Relaxed surfaces of Fe6Ga2B (Pnnm)

Miller indices refer to the conventional cell with roughly a = 4.3 Å, b = 8.9 Å, c = 5.2 Å. A slab's termination, or an adsorbate's site, needn't be the most stable one. Unless it was free, the lattice is the bulk crystal's, which may come from another functional.

A (010) slab (4 B, 24 Fe and 8 Ga atoms, net moment 57.2 μB), relaxed in r2SCAN:
36
Lattice="4.3685 0 0 0 5.2441 0 0 0 31.0617" pbc="T T F"
Ga 1.247 0 7.146
Fe 0.98 2.622 7.119
Fe 3.453 1.263 7.853
Fe 3.453 3.981 7.853
B 2.212 2.622 8.589
Fe 0.96 1.292 9.457
Fe 0.96 3.952 9.457
Ga 3.208 0 10.161
Fe 3.296 2.622 10.25
Fe 1.151 0 11.652
Ga 1.004 2.622 11.724
Fe 3.129 1.34 12.461
Fe 3.129 3.904 12.461
B 4.358 0 13.239
Fe 1.213 1.346 14.02
Fe 1.213 3.898 14.02
Fe 3.204 0 14.828
Ga 3.331 2.622 14.763
Fe 1.02 2.622 16.233
Ga 1.147 0 16.299
Fe 3.397 1.276 17.042
Fe 3.397 3.968 17.042
B 2.174 2.622 17.823
Fe 0.945 1.282 18.6
Fe 0.945 3.962 18.6
Ga 3.188 0 19.338
Fe 3.335 2.622 19.41
Fe 1.112 0 20.812
Ga 1.024 2.622 20.901
Fe 3.144 1.33 21.605
Fe 3.144 3.914 21.605
B 0.028 0 22.473
Fe 1.268 1.359 23.209
Fe 1.268 3.885 23.209
Fe 3.165 0 23.943
Ga 3.432 2.622 23.916

A (001) slab (4 B, 24 Fe and 8 Ga atoms, net moment 59.6 μB), relaxed in r2SCAN:
36
Lattice="4.3685 0 0 0 9.1628 0 0 0 24.6944" pbc="T T F"
Fe 3.015 0.898 7.214
Fe 1.354 8.265 7.214
B 0 0 8.252
Ga 3.233 3.066 8.406
Ga 1.136 6.097 8.406
Fe 1.12 1.62 8.459
Fe 3.248 7.543 8.459
Fe 0.979 3.863 9.601
Fe 3.389 5.3 9.601
Fe 3.191 0.738 9.773
Fe 1.177 8.425 9.773
Ga 1.07 1.558 11.038
Fe 3.378 2.996 11.025
B 2.184 4.581 10.991
Fe 0.99 6.167 11.025
Ga 3.298 7.605 11.038
Fe 3.169 0.761 12.323
Fe 1.2 8.402 12.323
Fe 0.984 3.82 12.371
Fe 3.384 5.342 12.371
B 0 0 13.703
Fe 1.194 1.586 13.67
Ga 3.254 3.023 13.657
Ga 1.114 6.14 13.657
Fe 3.174 7.577 13.67
Fe 1.007 3.843 14.921
Fe 3.361 5.32 14.921
Fe 3.163 0.718 15.093
Fe 1.205 8.445 15.093
Fe 3.305 2.961 16.236
Fe 1.064 6.201 16.236
Ga 1.048 1.516 16.288
Ga 3.32 7.647 16.288
B 2.184 4.581 16.443
Fe 0.831 3.684 17.48
Fe 3.538 5.479 17.48

A (012) slab (10 B, 60 Fe and 20 Ga atoms, net moment 146 μB), relaxed in r2SCAN:
90
Lattice="4.3685 0 0 0 19.0612 0 0 0 28.4959" pbc="T T F"
Fe 3.1 1.007 6.896
Ga 3.047 3.249 7.737
Fe 1.913 18.255 7.88
Fe 0.994 1.585 8.049
B 4.215 18.852 8.066
Fe 3.403 5.635 8.445
Fe 0.811 4.056 8.803
Ga 3.258 8.117 9.006
Fe 3.726 17.336 9.233
Fe 3.187 1.121 9.436
Fe 0.954 6.723 9.435
Ga 1.481 16.138 9.385
Fe 3.102 10.574 9.716
B 2.105 5.17 9.782
Fe 1.19 9.116 10.036
Fe 1.098 18.812 10.005
Ga 3.349 13.068 10.238
Fe 3.274 3.65 10.335
Ga 1.003 2.22 10.612
Fe 1.219 11.753 10.701
Fe 3.515 15.541 10.836
Fe 3.337 6.26 10.966
B 0.016 10.259 11.108
Fe 1.104 14.191 11.138
Fe 0.943 4.781 11.364
Ga 3.237 18.301 11.462
Fe 3.185 8.737 11.607
Fe 0.949 16.887 11.834
Fe 3.095 1.792 12.049
Ga 1.109 7.329 11.98
Fe 3.147 11.321 12.266
B 2.175 15.375 12.285
Fe 1.155 0.328 12.5
Fe 1.173 9.863 12.668
Ga 3.189 4.388 12.806
Fe 3.335 13.818 12.8
Fe 1.139 2.963 13.137
Ga 1.03 12.44 13.203
Fe 3.366 6.955 13.43
Fe 3.375 16.472 13.398
B 4.314 1.462 13.571
Fe 0.919 5.456 13.822
Fe 0.949 14.991 13.798
Fe 3.172 18.975 13.982
Ga 3.299 9.505 14.114
Ga 1.115 17.567 14.382
Fe 0.988 8.097 14.514
Fe 3.103 2.555 14.673
Fe 3.134 12.082 14.698
B 2.13 6.549 14.925
Fe 1.182 1.056 15.066
Fe 1.191 10.601 15.098
Ga 3.214 14.633 15.293
Fe 3.323 5.048 15.359
Ga 1.004 3.624 15.689
Fe 1.151 13.254 15.696
Fe 3.357 17.21 15.828
Fe 3.339 7.684 15.996
B 4.359 11.698 16.211
Fe 0.963 15.752 16.23
Fe 0.91 6.219 16.446
Ga 3.293 0.683 16.516
Fe 3.133 10.185 16.662
Fe 1.001 18.336 16.889
Ga 1.052 8.772 17.034
Fe 3.128 3.23 17.132
Fe 3.289 12.882 17.358
B 2.2 16.814 17.388
Fe 1.153 1.752 17.53
Fe 1.33 11.532 17.66
Fe 3.403 15.32 17.795
Ga 3.187 5.791 17.884
Fe 1.089 4.362 18.161
Ga 1.165 14.005 18.258
Fe 3.282 8.261 18.491
Fe 3.374 17.957 18.46
B 4.289 2.841 18.714
Fe 0.918 16.498 18.779
Fe 3.138 1.288 19.061
Fe 1.003 6.891 19.06
Ga 3.665 10.935 19.111
Fe 1.542 9.737 19.263
Ga 1.074 18.956 19.49
Fe 2.995 3.955 19.693
Fe 1.218 2.376 20.051
Fe 3.178 6.426 20.447
B 2.031 8.221 20.43
Fe 4.097 8.818 20.616
Ga 0.863 4.762 20.759
Fe 0.915 7.004 21.6
